Relaxed surfaces of Ag2SiTe3 (Cc)

Miller indices refer to the conventional cell with roughly a = 7.6 Å, b = 13.2 Å, c = 7.6 Å, beta = 109.5°. A slab's termination, or an adsorbate's site, needn't be the most stable one. Unless it was free, the lattice is the bulk crystal's, which may come from another functional.

A (110) slab (8 Ag, 4 Si and 12 Te atoms), relaxed in r2SCAN with the first 10 atoms held:
24
Lattice="7.4729 0 0 -1.0759 7.6668 0 0 0 26.654" pbc="T T F"
Te 4.065 5.922 11.17
Si 5.36 3.656 11.258
Te 0.328 4.225 12.075
Ag 1.703 1.822 12.39
Te 4.335 2.311 13.088
Ag 4.427 7.531 13.566
Te 0.667 0.173 14.39
Ag 0.69 5.317 14.746
Te 3.328 5.83 15.462
Ag 4.364 3.251 15.716
Te 2.073 4.955 7.774
Ag -0.137 3.619 8.034
Ag 2.502 2.408 8.639
Te 5.292 2.382 9.053
Ag 6.529 0.149 9.923
Te 1.717 0.24 10.069
Si 1.667 5.598 10.195
Te -0.481 3.563 16.489
Si 0.633 1.313 16.634
Te 3.014 1.67 17.568
Si 3.238 7.046 17.661
Ag 0.095 5.617 18.271
Te 6.766 0.012 18.402
Te 2.502 5.702 19.536
